Relaxed point defects in SbH3K5I (Pmc21)

Each is one defect in a periodic cell, named by the atoms that it adds and removes. Nearby atoms may have rearranged, and its site needn't be the most stable one. Unless it was free, the lattice is the bulk crystal's, which may come from another functional.

One interstitial I atom (H18I7K30Sb6, charge +1), loosely relaxed in r2SCAN+rVV10:
61
Lattice="0 -7.6099 7.6079 -10.2651 0 -7.6079 10.2651 -7.6099 -7.6079" pbc="T T T"
H -2.626 -5.84 -11.289
Sb -0.098 -9.898 -11.161
K 0.001 -5.817 -10.955
H 0.797 -8.582 -10.406
K -2.775 -3.844 -9.455
K -2.956 -7.682 -9.358
K 3.142 -7.544 -9.326
Sb 0.21 -11.969 -9.153
H -1.01 -11.406 -8.056
H 7.617 -9.601 -7.518
H -2.648 -9.535 -7.514
H 2.828 -9.446 -7.517
I -5.131 -5.716 -7.51
Sb 0.057 -5.746 -7.473
H -7.65 -1.985 -7.472
I 5.277 -5.703 -7.421
K 0.076 -9.123 -7.348
I -0.051 -14.253 -6.627
H 0.07 -4.464 -6.3
K 2.469 -11.542 -5.779
K 7.315 -11.577 -5.719
K -2.671 -3.887 -5.682
K -2.553 -11.486 -5.641
K -2.84 -7.682 -5.57
K 2.843 -7.607 -5.568
K -7.476 -3.933 -5.622
K 7.262 -7.812 -5.493
K -7.334 -0.202 -5.487
I 4.969 -9.637 -3.799
Sb 0.006 -9.483 -3.754
K 0.024 -5.771 -3.757
I -4.937 -1.871 -3.765
Sb 0.042 -1.949 -3.765
H 2.627 -13.416 -3.713
I -5.109 -9.594 -3.704
H -7.614 -5.766 -3.728
H -2.667 -5.746 -3.74
H 2.697 -5.735 -3.711
H 0.073 -3.262 -2.623
H 0.002 -10.732 -2.535
K 7.118 -11.41 -1.942
K -2.679 -3.849 -1.889
K 2.821 -3.828 -1.856
K -6.863 -3.723 -1.853
K 7.81 -15.143 -1.778
K 2.709 -11.434 -1.848
K -2.794 -7.67 -1.841
K -7.71 -7.594 -1.765
K 2.77 -7.621 -1.805
Sb -0.016 -5.894 -0.082
H -2.622 -9.607 0.029
K 0.002 -2.276 0.025
K 0.031 -9.573 0.065
H 2.716 -9.57 0.053
I -5.211 -5.896 0.114
H -0.065 -4.671 1.171
K -2.787 -7.743 1.874
K 2.81 -11.466 1.976
K 2.944 -7.752 1.989
K -0.009 -6.17 3.359
H -2.711 -5.808 3.749

One interstitial I atom (H18I7K30Sb6, charge -1), relaxed in r2SCAN+rVV10:
61
Lattice="0 -7.6099 7.6079 -10.2651 0 -7.6079 10.2651 -7.6099 -7.6079" pbc="T T T"
Sb -0.024 -9.438 -11.424
H -2.679 -5.728 -11.417
K -0.008 -5.726 -11.409
H 0.071 -10.658 -10.176
K -2.814 -7.594 -9.487
K -2.741 -3.809 -9.515
K 2.784 -7.661 -9.422
K 7.465 -7.661 -9.424
Sb -0.022 -13.448 -7.589
K -0.287 -9.554 -7.563
H -2.843 -9.511 -7.574
H 2.05 -9.519 -7.608
I 5.134 -9.52 -7.577
Sb -0.039 -5.822 -7.593
I -5.13 -5.706 -7.594
H -7.423 -1.951 -7.628
H 0.069 -12.14 -6.435
H -0.079 -4.511 -6.434
K 2.768 -11.364 -5.762
K 7.5 -11.378 -5.768
K -2.775 -11.464 -5.71
K 2.795 -7.701 -5.748
K 7.46 -7.717 -5.745
K -2.827 -7.628 -5.65
K -7.486 -3.845 -5.702
K -2.732 -3.825 -5.715
I -5.108 -1.939 -4.011
H 2.641 -13.313 -3.799
H 7.622 -13.325 -3.804
I -5.126 -9.544 -3.788
Sb -0.034 -9.432 -3.799
H -7.588 -5.693 -3.78
H -2.66 -5.684 -3.776
K -0.001 -5.677 -3.786
H 2.655 -5.731 -3.82
I 5.097 -9.529 -3.542
H -0.08 -10.689 -2.586
H 0.013 -3.067 -2.619
K 2.671 -11.412 -1.908
K 7.499 -11.424 -1.922
K -7.472 -7.595 -1.886
K -2.736 -7.606 -1.868
K 2.744 -7.6 -1.865
K 2.796 -3.826 -1.927
K -7.478 -3.739 -1.824
K -2.776 -3.747 -1.835
I 5.096 -13.072 -0.016
H -2.616 -9.552 -0.007
K -0.004 -9.55 0.037
H 2.611 -9.521 0.019
I -5.106 -5.951 0.014
Sb 0.058 -5.844 -0.005
K 0.296 -1.953 0.037
H -2.054 -1.934 -0.016
H 0.008 -4.572 1.189
K 2.712 -11.439 1.888
K -7.472 -7.633 1.937
K -2.706 -7.64 1.928
K 2.784 -7.646 1.931
Sb 0.049 -9.421 3.775
K 0.004 -5.648 3.868

One interstitial I atom (H18I7K30Sb6, charge -3), loosely relaxed in r2SCAN+rVV10:
61
Lattice="0 -7.6099 7.6079 -10.2651 0 -7.6079 10.2651 -7.6099 -7.6079" pbc="T T T"
H -2.687 -5.708 -11.459
Sb -0.034 -9.116 -11.376
K -0.025 -5.777 -10.905
H -0.009 -10.723 -10.7
K 2.82 -7.549 -9.45
K -2.809 -7.515 -9.382
Sb 0.003 -13.58 -8.051
K 0.005 -9.654 -8.02
I 5.203 -5.823 -7.764
H -2.679 -9.617 -7.672
H 2.698 -9.613 -7.68
H -7.542 -1.883 -7.699
I -5.047 -5.548 -7.589
Sb 0.091 -6.232 -7.402
H 0.024 -12.494 -6.715
H -0.058 -4.693 -6.586
K -2.918 -11.616 -5.921
K 2.97 -11.525 -5.836
K 7.593 -7.652 -5.766
K -7.67 -3.854 -5.849
K -2.811 -3.842 -5.772
K -2.273 -7.803 -5.342
K 2.349 -7.847 -5.315
I 0.018 -10.471 -4.893
K 0.065 -5.216 -3.956
I -5.113 -9.527 -3.937
I 5.168 -9.541 -3.894
H -7.524 -5.731 -3.912
H -2.864 -5.577 -3.867
H 2.952 -5.594 -3.873
I -5.167 -1.873 -3.876
H 2.659 -13.295 -3.848
H 0.045 -2.918 -2.552
Sb 0.018 -8.037 -2.459
K 7.535 -11.427 -2.086
K -2.467 -11.05 -2.108
K 2.295 -11.044 -2.129
K -7.552 -3.8 -2.086
K -7.522 -7.622 -2.003
K -2.638 -3.827 -1.959
K 2.755 -3.817 -1.963
K -2.703 -0.035 -2.017
H -0.095 -11.421 -1.77
K -3.102 -7.463 -1.849
K 3.146 -7.441 -1.788
Sb 0.033 -5.969 -0.314
H -2.686 -1.923 -0.092
H 2.918 -9.607 0.043
I -5.181 -5.659 -0.028
H -2.904 -9.553 0.06
K 0.027 -2.061 0.061
K -0.002 -9.811 0.214
K 2.903 -11.621 1.69
H 0.068 -3.966 1.744
K -7.656 -7.608 1.84
K -2.683 -7.618 1.759
K 2.749 -7.633 1.764
K -2.461 -3.857 1.755
K 0.029 -5.742 3.514
Sb 0.025 -9.346 3.739
H -2.695 -5.724 3.669

One interstitial I atom (H18I7K30Sb6, charge -2, atomic moments summing to 0.5 μB), relaxed in r2SCAN+rVV10:
61
Lattice="0 -7.6099 7.6079 -10.2651 0 -7.6079 10.2651 -7.6099 -7.6079" pbc="T T T"
Sb -0.034 -9.501 -11.591
K -0.108 -6.098 -11.594
H -2.805 -5.776 -11.551
H -0.045 -10.875 -10.518
K 7.517 -7.632 -9.558
K 2.612 -7.584 -9.529
K -2.781 -7.505 -9.46
K -0.109 -9.535 -8.091
Sb 0.031 -13.691 -7.943
I 5.016 -5.895 -7.828
Sb -0.012 -5.826 -7.78
H -2.792 -9.584 -7.742
H 2.545 -9.613 -7.689
H -7.516 -1.944 -7.661
I -4.952 -5.537 -7.509
H -0.004 -12.398 -6.816
H 0.112 -4.353 -6.124
K -3.288 -11.57 -5.938
K 2.724 -11.6 -5.932
K 2.733 -4.023 -5.868
K 7.339 -7.733 -5.808
K -7.565 -3.869 -5.795
K -2.511 -3.881 -5.791
K -7.464 -0.117 -5.766
K 2.265 -7.803 -5.543
K -2.275 -7.698 -5.506
I -0.334 -10.58 -4.987
I 5.069 -9.706 -3.983
H 2.553 -13.358 -3.949
H -7.516 -5.727 -3.868
I -5.001 -9.483 -3.766
H 2.872 -5.672 -3.811
H -2.647 -5.623 -3.791
I -5.145 -1.941 -3.835
K 0.095 -5.281 -3.741
Sb 0.296 -8.169 -2.488
H 0.082 -2.97 -2.534
K 2.352 -11.261 -2.061
H -0.001 -9.834 -2.088
K 7.446 -11.488 -2.049
K -2.338 -11.261 -2.024
K -7.55 -3.832 -2.032
K -2.713 -3.768 -1.961
K -7.451 -7.608 -1.928
K 2.892 -3.805 -1.918
K 3.415 -7.558 -1.777
K -2.863 -7.461 -1.746
H -2.697 -1.969 -0.066
H -2.658 -9.522 0.046
I -5.146 -5.673 -0.015
K 0.032 -2.017 0
H 2.977 -9.616 0.087
Sb 0.076 -5.766 0.06
K 0.13 -9.557 0.491
H 0.006 -4.367 1.308
K -2.619 -3.891 1.793
K -2.745 -7.675 1.9
K 2.93 -7.64 1.865
K 0.043 -5.764 3.661
H -2.676 -5.75 3.709
Sb 0.054 -9.248 3.95

K in place of one Sb atom (H18I6K31Sb5, charge +2), relaxed in r2SCAN+rVV10:
60
Lattice="0 -7.6099 7.6079 -10.2651 0 -7.6079 10.2651 -7.6099 -7.6079" pbc="T T T"
Sb -0.011 -9.219 -11.271
H -2.481 -5.69 -11.157
H -0.017 -10.678 -10.316
K 3.396 -7.795 -9.573
K -3.18 -7.738 -9.597
K 7.545 -7.616 -9.522
K 0.318 -6.364 -8.828
Sb -0.012 -13.418 -7.753
K -0.062 -9.796 -7.647
H 7.56 -9.494 -7.602
H -2.626 -9.379 -7.559
H 2.468 -9.229 -7.573
I -5.017 -5.651 -7.56
H -7.622 -1.875 -7.562
H -0.159 -12.114 -6.601
H 0.118 -5.141 -6.604
K 2.696 -11.357 -5.764
K 7.563 -11.445 -5.751
K -2.875 -11.358 -5.655
K 7.468 -7.635 -5.721
K -7.502 -3.836 -5.741
K -2.531 -3.802 -5.675
K -7.453 -0.074 -5.66
K -2.921 -7.638 -5.525
K 2.841 -7.586 -5.515
K -0.043 -13.289 -4.348
I 5.126 -9.625 -3.962
I -5.028 -2.076 -3.943
H 7.552 -13.291 -3.798
I -5.199 -9.473 -3.774
Sb -0.008 -9.496 -3.764
H -7.629 -5.653 -3.798
H -2.586 -5.709 -3.788
H 2.674 -5.674 -3.743
K 0.025 -5.583 -3.707
H 2.269 -13.359 -3.197
H 0.013 -10.83 -2.611
H -0.002 -3.021 -2.566
K -7.515 -3.779 -1.959
K 7.508 -11.423 -1.924
K -2.955 -11.222 -1.941
K 2.942 -11.176 -1.916
K -7.496 -7.553 -1.866
K -2.748 -3.793 -1.884
K 2.734 -3.739 -1.852
K -2.771 -7.527 -1.789
K 2.719 -7.5 -1.785
H -2.583 -9.539 0.016
H 2.657 -9.494 0.043
Sb 0.004 -5.773 0.016
I 5.05 -13.223 0.101
K 0.02 -9.445 0.136
I -5.191 -5.64 0.087
K -0.015 -1.906 0.055
H 0.024 -4.492 1.204
K -2.789 -7.613 1.923
K 2.624 -11.337 2.012
K 2.785 -7.571 1.96
Sb 0.015 -9.353 3.85
K -0.018 -5.694 3.78

K in place of one Sb atom (H18I6K31Sb5, charge -2), relaxed in r2SCAN+rVV10:
60
Lattice="0 -7.6099 7.6079 -10.2651 0 -7.6079 10.2651 -7.6099 -7.6079" pbc="T T T"
Sb 0.021 -9.442 -11.581
H -2.707 -5.719 -11.461
H 0.005 -10.609 -10.255
K -2.994 -7.693 -9.615
K 2.965 -7.669 -9.616
K 7.463 -7.547 -9.473
Sb 0.011 -13.44 -7.674
H -2.793 -9.607 -7.684
H 2.811 -9.609 -7.698
K -0.008 -9.755 -7.623
H 7.568 -9.506 -7.623
I -5.166 -5.657 -7.648
H -7.582 -1.888 -7.62
K -0.018 -6.041 -7.457
H -0.021 -12.224 -6.397
H 0.003 -4.109 -5.883
K 7.555 -11.434 -5.771
K -7.523 -3.817 -5.782
K -2.702 -11.395 -5.71
K 2.635 -11.415 -5.735
K 2.907 -7.732 -5.651
K 7.545 -7.621 -5.708
K -2.61 -3.752 -5.732
K -2.93 -7.724 -5.649
Sb -0.014 -9.201 -4.101
H 2.705 -13.324 -3.866
I 5.136 -9.667 -3.862
I -5.075 -1.946 -3.888
H 7.6 -13.306 -3.844
I -5.203 -9.537 -3.776
H -7.586 -5.679 -3.846
H -2.742 -5.627 -3.82
H 2.724 -5.638 -3.814
K -0.005 -13.197 -3.743
K 0.001 -5.677 -3.747
H 0.038 -3.013 -2.863
K -2.51 -11.268 -2.062
K 2.476 -11.277 -2.057
K -2.629 -7.598 -1.963
K 2.61 -7.597 -1.965
K -7.491 -3.802 -1.979
K 7.496 -11.44 -1.945
K -7.46 -7.545 -1.878
K 2.724 -3.765 -1.914
K -2.691 -3.743 -1.944
H -0.024 -11.757 -1.477
I 5.142 -13.267 0.025
H -2.696 -9.474 -0.018
H 2.694 -9.476 -0.016
I -5.099 -5.691 -0.018
Sb -0.013 -5.736 -0.043
K -0.001 -1.913 0.01
K -0.003 -9.57 0.05
H 0.015 -4.465 1.205
K 2.619 -11.345 1.917
K -7.517 -7.626 1.897
K -2.712 -7.604 1.872
K 2.73 -7.597 1.887
K 0.003 -5.576 3.797
Sb -0.01 -9.055 3.982

K in place of one Sb atom (H18I6K31Sb5, charge +1, atomic moments summing to 0.4 μB), relaxed in r2SCAN+rVV10:
60
Lattice="0 -7.6099 7.6079 -10.2651 0 -7.6079 10.2651 -7.6099 -7.6079" pbc="T T T"
Sb 0.001 -9.263 -11.306
H -2.683 -5.715 -11.346
H -0.041 -10.658 -10.256
K 3.144 -7.845 -9.621
K -3.085 -7.732 -9.568
K 7.479 -7.61 -9.514
K 0.318 -6.005 -8.41
Sb -0.049 -13.44 -7.696
K -0.09 -9.77 -7.591
H -2.758 -9.563 -7.611
H 2.579 -9.464 -7.576
H 7.563 -9.526 -7.617
I 4.949 -5.696 -7.583
I -5.05 -5.64 -7.565
H -7.625 -1.882 -7.557
H -0.126 -12.149 -6.52
H 0.303 -4.413 -6.499
K 7.559 -11.454 -5.76
K 2.688 -11.475 -5.703
K -2.93 -11.428 -5.707
K 7.418 -7.652 -5.739
K -7.508 -3.812 -5.714
K -2.492 -3.791 -5.707
K -2.891 -7.71 -5.597
K 2.814 -7.716 -5.526
K -0.106 -13.323 -4.204
I 5.144 -9.628 -3.917
K 0.053 -5.541 -3.864
I -5.036 -2.054 -3.912
H 7.57 -13.305 -3.82
H -7.635 -5.652 -3.784
H -2.566 -5.713 -3.83
H 2.697 -5.683 -3.785
Sb -0.019 -9.576 -3.736
I -5.189 -9.438 -3.734
H 2.422 -13.34 -3.485
H 0.014 -3.02 -2.608
H -0.023 -10.94 -2.523
K -2.926 -11.261 -1.98
K 2.885 -11.182 -1.951
K 7.476 -11.464 -1.919
K -7.505 -3.816 -1.901
K -2.72 -3.809 -1.913
K 2.731 -3.746 -1.851
K -7.514 -7.554 -1.844
K -2.679 -7.552 -1.842
K 2.731 -7.501 -1.811
H -2.579 -9.538 -0.007
H 2.732 -9.45 0.026
Sb 0.016 -5.763 0.008
I -5.149 -5.69 0.048
K -0.02 -1.901 0.049
K 0.057 -9.453 0.16
H 0.035 -4.481 1.195
K -7.46 -7.654 1.939
K -2.761 -7.63 1.908
K 2.714 -11.263 2.025
K 2.796 -7.548 1.956
K -0.016 -5.662 3.813
Sb 0.01 -9.254 3.92

K in place of one Sb atom (H18I6K31Sb5, charge -1, atomic moments summing to 0.4 μB), relaxed in r2SCAN+rVV10:
60
Lattice="0 -7.6099 7.6079 -10.2651 0 -7.6079 10.2651 -7.6099 -7.6079" pbc="T T T"
Sb 0.009 -9.392 -11.509
H -2.696 -5.704 -11.467
H -0.004 -10.636 -10.278
K -3.008 -7.673 -9.656
K 2.978 -7.655 -9.653
K 7.455 -7.546 -9.491
Sb -0.012 -13.44 -7.674
H -2.723 -9.511 -7.699
H 2.723 -9.524 -7.709
K -0.012 -9.817 -7.635
H 7.57 -9.499 -7.624
I -5.063 -5.635 -7.645
H -7.594 -1.886 -7.621
K -0.032 -6.246 -7.402
H -0.035 -12.22 -6.411
H 0.013 -4.275 -5.937
K 2.659 -11.391 -5.75
K 7.549 -11.415 -5.761
K -7.49 -3.8 -5.769
K -2.746 -11.362 -5.722
K 7.499 -7.611 -5.737
K -2.579 -3.707 -5.682
K -2.952 -7.702 -5.6
K 2.933 -7.712 -5.607
Sb -0.015 -9.197 -4.106
H 2.669 -13.31 -3.864
I 5.13 -9.658 -3.85
I -5.077 -1.929 -3.89
H 7.609 -13.286 -3.841
K -0.011 -13.181 -3.837
I -5.189 -9.522 -3.768
H -7.591 -5.66 -3.849
H -2.717 -5.62 -3.821
H 2.73 -5.635 -3.807
K 0.013 -5.639 -3.679
H 0.043 -3.001 -2.803
K 2.448 -11.26 -2.074
K -2.507 -11.238 -2.081
K 2.632 -7.593 -1.95
K -7.465 -3.787 -1.969
K 7.465 -11.43 -1.933
K -2.638 -7.583 -1.942
K -7.473 -7.543 -1.891
K 2.773 -3.768 -1.892
K -2.729 -3.745 -1.926
H -0.041 -11.994 -1.468
I 5.068 -13.245 -0.001
K 0.004 -9.666 0.023
H -2.654 -9.483 -0.024
H 2.673 -9.484 -0.021
I -5.117 -5.678 -0.017
Sb 0.015 -5.736 -0.018
K -0.003 -1.91 -0.02
H 0.03 -4.469 1.195
K -7.501 -7.613 1.868
K -2.714 -7.593 1.862
K 2.754 -7.579 1.871
K 2.608 -11.31 1.961
K 0.007 -5.605 3.81
Sb -0.009 -9.097 3.936

K in place of one H atom (H17I6K31Sb6, charge +2), relaxed in r2SCAN+rVV10:
60
Lattice="0 -7.6099 7.6079 -10.2651 0 -7.6079 10.2651 -7.6099 -7.6079" pbc="T T T"
Sb 0.028 -9.417 -11.353
H -2.698 -5.683 -11.398
H -0.161 -10.772 -10.268
K 2.579 -7.419 -9.622
K -2.917 -7.596 -9.508
K -2.787 -3.762 -9.515
H -2.837 -9.572 -7.654
Sb 0.006 -5.893 -7.654
Sb 0.038 -13.365 -7.622
K -0.261 -9.577 -7.612
K 5.127 -9.503 -7.604
H 7.632 -9.504 -7.6
I 5.088 -5.99 -7.588
I -5.133 -5.669 -7.606
H -7.58 -1.87 -7.581
H -0.179 -12.15 -6.383
H 0.14 -4.685 -6.4
K -7.47 -3.835 -5.752
K -2.909 -11.432 -5.701
K -2.844 -7.62 -5.687
K -2.742 -3.832 -5.724
K 2.476 -11.564 -5.594
K 7.751 -7.572 -5.617
K 2.571 -7.416 -5.47
I 5.077 -9.539 -4.111
Sb -0.01 -9.374 -3.891
H -7.636 -5.773 -3.892
H 2.572 -13.297 -3.812
H 7.608 -13.321 -3.83
I -5.134 -9.504 -3.773
H -2.663 -5.705 -3.82
K -0.093 -13.225 -3.712
K -0.023 -5.649 -3.74
H 2.63 -5.604 -3.735
I -5.19 -1.884 -3.497
H 0.133 -10.646 -2.7
H 0.079 -3.059 -2.614
K -7.737 -3.972 -2.146
K 7.376 -11.443 -1.957
K -2.551 -3.82 -1.998
K 7.725 -15.136 -1.932
K 2.804 -11.365 -1.904
K -7.452 -7.614 -1.917
K -2.814 -7.568 -1.876
K 2.778 -3.76 -1.887
K 2.76 -7.542 -1.84
K -0.003 -9.562 0.022
H -2.68 -9.502 0.011
H 2.677 -9.543 -0.035
Sb -0.013 -5.819 -0.017
I -5.218 -5.379 -0.002
K 0.056 -1.935 0.008
H 0.093 -4.538 1.17
K 2.772 -11.367 1.928
K 2.815 -7.654 1.884
K -7.444 -7.639 1.915
K -2.877 -7.643 1.919
K -2.513 -3.874 1.925
K -0.003 -5.8 3.703
Sb 0.017 -9.426 3.767

K in place of one H atom (H17I6K31Sb6, charge +1, atomic moments summing to 0.5 μB), relaxed in r2SCAN+rVV10:
60
Lattice="0 -7.6099 7.6079 -10.2651 0 -7.6079 10.2651 -7.6099 -7.6079" pbc="T T T"
Sb -0.019 -9.408 -11.449
H -2.703 -5.678 -11.4
H -0.144 -10.714 -10.293
K 2.551 -7.485 -9.563
K -2.871 -7.595 -9.502
K -2.792 -3.76 -9.507
Sb -0.012 -13.435 -7.635
K -0.121 -9.551 -7.611
H -2.754 -9.548 -7.641
K 5.076 -9.52 -7.605
H 7.637 -9.532 -7.619
I 5.118 -5.91 -7.611
Sb -0.05 -5.799 -7.611
I -5.138 -5.688 -7.605
H -7.571 -1.882 -7.594
H -0.165 -12.174 -6.432
H -0.023 -4.53 -6.411
K 2.487 -11.517 -5.65
K -2.863 -11.424 -5.71
K -2.818 -7.63 -5.682
K -7.454 -3.814 -5.732
K -2.764 -3.82 -5.723
K 7.68 -7.583 -5.631
K 2.566 -7.523 -5.562
I 5.114 -9.55 -4.003
H -7.619 -5.74 -3.865
H 2.566 -13.301 -3.803
H 7.636 -13.323 -3.828
I -5.149 -9.517 -3.794
Sb -0.056 -9.407 -3.805
H -2.657 -5.708 -3.817
K -0.012 -5.665 -3.776
H 2.635 -5.649 -3.77
K -0.085 -13.221 -3.72
I -5.138 -1.894 -3.603
H 0.012 -10.65 -2.581
H 0.089 -3.065 -2.615
K -7.743 -3.888 -2.049
K -2.562 -3.831 -1.983
K 7.691 -15.151 -1.931
K 2.776 -11.388 -1.914
K 7.439 -11.425 -1.943
K -7.445 -7.587 -1.898
K -2.811 -7.584 -1.875
K 2.777 -7.579 -1.877
K 2.774 -3.785 -1.901
H -2.688 -9.5 0.02
K -0.013 -9.539 0.03
H 2.672 -9.541 -0.03
Sb 0.007 -5.825 -0.022
I -5.139 -5.492 0.007
K 0.058 -1.931 0.013
H 0.11 -4.536 1.157
K 2.751 -11.416 1.893
K -7.46 -7.629 1.931
K -2.86 -7.642 1.913
K 2.801 -7.649 1.893
K -2.536 -3.873 1.917
K 0.021 -5.76 3.734
Sb 0.024 -9.421 3.775

K in place of one I atom (H18I5K31Sb6, charge +2), relaxed in r2SCAN+rVV10:
60
Lattice="0 -7.6099 7.6079 -10.2651 0 -7.6079 10.2651 -7.6099 -7.6079" pbc="T T T"
Sb -0.045 -9.391 -11.459
H -2.735 -5.731 -11.525
H 0.022 -10.664 -10.265
K -2.899 -7.619 -9.575
K -2.812 -3.811 -9.583
K 2.525 -7.596 -9.455
Sb 0.09 -13.427 -7.719
H -2.698 -9.506 -7.658
H 2.605 -9.532 -7.663
Sb -0.038 -5.796 -7.69
I -5.147 -5.702 -7.689
H -7.569 -1.894 -7.684
K -0.078 -9.424 -7.574
H -0.198 -12.142 -6.571
H 0.04 -4.511 -6.511
K -2.877 -11.381 -5.751
K 2.379 -11.328 -5.776
K 7.427 -7.659 -5.778
K -2.848 -7.596 -5.755
K -2.753 -3.853 -5.832
K -7.371 -3.814 -5.793
K 2.862 -7.632 -5.744
K -7.811 -0.163 -5.704
H 2.603 -13.312 -3.926
I 5.13 -9.839 -3.949
Sb -0.036 -9.398 -3.884
K 0.03 -5.703 -3.926
H 2.71 -5.724 -3.903
I -5.119 -1.643 -3.852
K -0.112 -13.27 -3.834
I -5.139 -9.468 -3.819
H -7.535 -5.652 -3.841
H -2.682 -5.668 -3.844
K 5.132 -13.336 -3.696
H -0.121 -10.673 -2.688
H 0.129 -3.102 -2.712
K -7.602 -3.661 -2.058
K -2.608 -3.687 -2.118
K -7.525 -7.636 -2.014
K -2.66 -7.644 -2.023
K 2.783 -7.605 -1.974
K 2.812 -3.825 -2.004
K 7.724 -11.354 -1.893
K 2.523 -11.338 -1.928
K -2.525 -0.025 -1.876
I 5.148 -13.315 -0.237
K 0.019 -9.576 -0.064
H -2.655 -9.501 -0.078
H 2.662 -9.51 -0.07
Sb -0.039 -5.805 -0.107
H -2.619 -1.959 -0.085
K 0.054 -2.012 -0.101
H 0.153 -4.559 1.111
K 2.812 -11.411 1.833
K 2.814 -7.626 1.827
K -2.434 -3.733 1.824
K -2.448 -7.792 1.897
Sb 0.078 -9.432 3.71
H -2.613 -5.719 3.685
K 0.083 -5.673 3.731

K in place of one I atom (H18I5K31Sb6, charge -2), relaxed in r2SCAN+rVV10:
60
Lattice="0 -7.6099 7.6079 -10.2651 0 -7.6079 10.2651 -7.6099 -7.6079" pbc="T T T"
H -2.588 -5.751 -11.467
Sb 0.576 -9.036 -11.124
H 0.108 -10.456 -10.238
K 3.239 -7.591 -9.497
K -2.659 -7.545 -9.496
H -2.6 -9.481 -7.683
Sb 0.13 -5.784 -7.663
I -5.045 -5.437 -7.653
Sb -0.064 -13.311 -7.643
K 0.134 -9.5 -7.641
H -7.712 -1.9 -7.599
H 2.832 -9.471 -7.544
H 0.113 -4.512 -6.452
H 0.002 -12.078 -6.405
K 6.532 -11.863 -6.09
K -2.665 -11.503 -5.854
K -2.456 -3.875 -5.777
K 2.7 -15.061 -5.731
K 2.701 -11.388 -5.732
K -2.817 -7.681 -5.713
K 2.872 -7.557 -5.719
K -7.557 -3.821 -5.671
K 7.681 -8.029 -5.536
H 8.238 -10.598 -4.845
I -4.952 -1.977 -4.098
Sb 0.012 -9.461 -3.962
H -2.517 -5.738 -3.969
H 7.457 -13.448 -3.768
K 0.082 -13.271 -3.805
H 2.724 -13.219 -3.771
K 0.095 -5.78 -3.795
H 2.741 -5.659 -3.843
H -7.862 -5.619 -3.824
I -5.123 -9.53 -3.701
I 5.003 -9.368 -3.675
H 0.159 -10.647 -2.684
H -0.074 -3.107 -2.671
K 7.595 -11.249 -2.279
K -2.532 -11.403 -2.092
K -2.668 -3.85 -1.986
K 2.838 -11.41 -1.87
K -7.973 -7.463 -1.921
K -2.486 -7.435 -1.91
K -7.307 -3.845 -1.863
K 2.455 -3.806 -1.903
K 7.712 -15.17 -1.85
K 2.735 -7.487 -1.832
H -2.828 -1.923 -0.173
H -2.562 -9.605 -0.109
K 0.098 -9.471 -0.108
K -5.12 -9.214 -0.121
Sb 0.113 -5.814 -0.062
I 5.246 -13.231 0.025
H 2.758 -9.499 0.017
K -0.298 -2.359 0.595
K 2.822 -11.382 1.907
K -2.39 -7.578 1.927
K 2.616 -7.53 1.944
K -0.277 -5.021 3.42
Sb 0.038 -9.475 3.704

K in place of one I atom (H18I5K31Sb6, charge +1, atomic moments summing to 0.2 μB), relaxed in r2SCAN+rVV10:
60
Lattice="0 -7.6099 7.6079 -10.2651 0 -7.6079 10.2651 -7.6099 -7.6079" pbc="T T T"
Sb -0.032 -9.413 -11.5
H -2.734 -5.728 -11.521
H 0.094 -10.642 -10.263
K -2.863 -7.601 -9.566
K -2.791 -3.797 -9.591
K 2.519 -7.62 -9.488
Sb 0.007 -13.424 -7.693
H -2.691 -9.504 -7.661
H 2.575 -9.509 -7.667
Sb -0.047 -5.803 -7.682
I -5.135 -5.69 -7.674
H -7.593 -1.93 -7.695
K -0.067 -9.467 -7.578
H -0.15 -12.135 -6.524
H 0.014 -4.515 -6.505
K 2.525 -11.398 -5.851
K -2.857 -11.422 -5.792
K 7.439 -7.667 -5.779
K -7.413 -3.795 -5.776
K -2.75 -3.816 -5.796
K -7.685 -0.091 -5.792
K -2.822 -7.602 -5.734
K 2.84 -7.648 -5.75
K -0.098 -13.278 -3.869
H 2.572 -13.305 -3.862
K 5.129 -13.323 -3.866
I 5.126 -9.757 -3.886
I -5.133 -9.512 -3.857
Sb -0.034 -9.395 -3.88
H -7.547 -5.66 -3.853
H -2.666 -5.667 -3.859
K 0.016 -5.695 -3.874
H 2.703 -5.724 -3.908
I -5.123 -1.682 -3.821
H -0.113 -10.674 -2.691
H 0.059 -3.094 -2.719
K 2.801 -7.598 -1.965
K -7.453 -3.761 -1.958
K -2.757 -3.763 -2.011
K 2.785 -3.805 -2.002
K 2.518 -11.341 -1.946
K 7.733 -11.344 -1.934
K -7.397 -7.573 -1.931
K -2.804 -7.57 -1.931
K -2.534 -0.034 -1.899
I 5.128 -13.318 -0.296
H -2.63 -9.534 -0.085
K 0.009 -9.532 -0.06
H 2.657 -9.512 -0.065
Sb 0.039 -5.819 -0.102
K 0.053 -2.01 -0.102
H -2.586 -1.927 -0.082
H 0.139 -4.567 1.117
K -2.555 -3.826 1.733
K 2.784 -11.426 1.817
K -2.56 -7.707 1.816
K 2.797 -7.629 1.858
Sb 0.063 -9.414 3.713
H -2.586 -5.707 3.745
K 0.082 -5.661 3.755
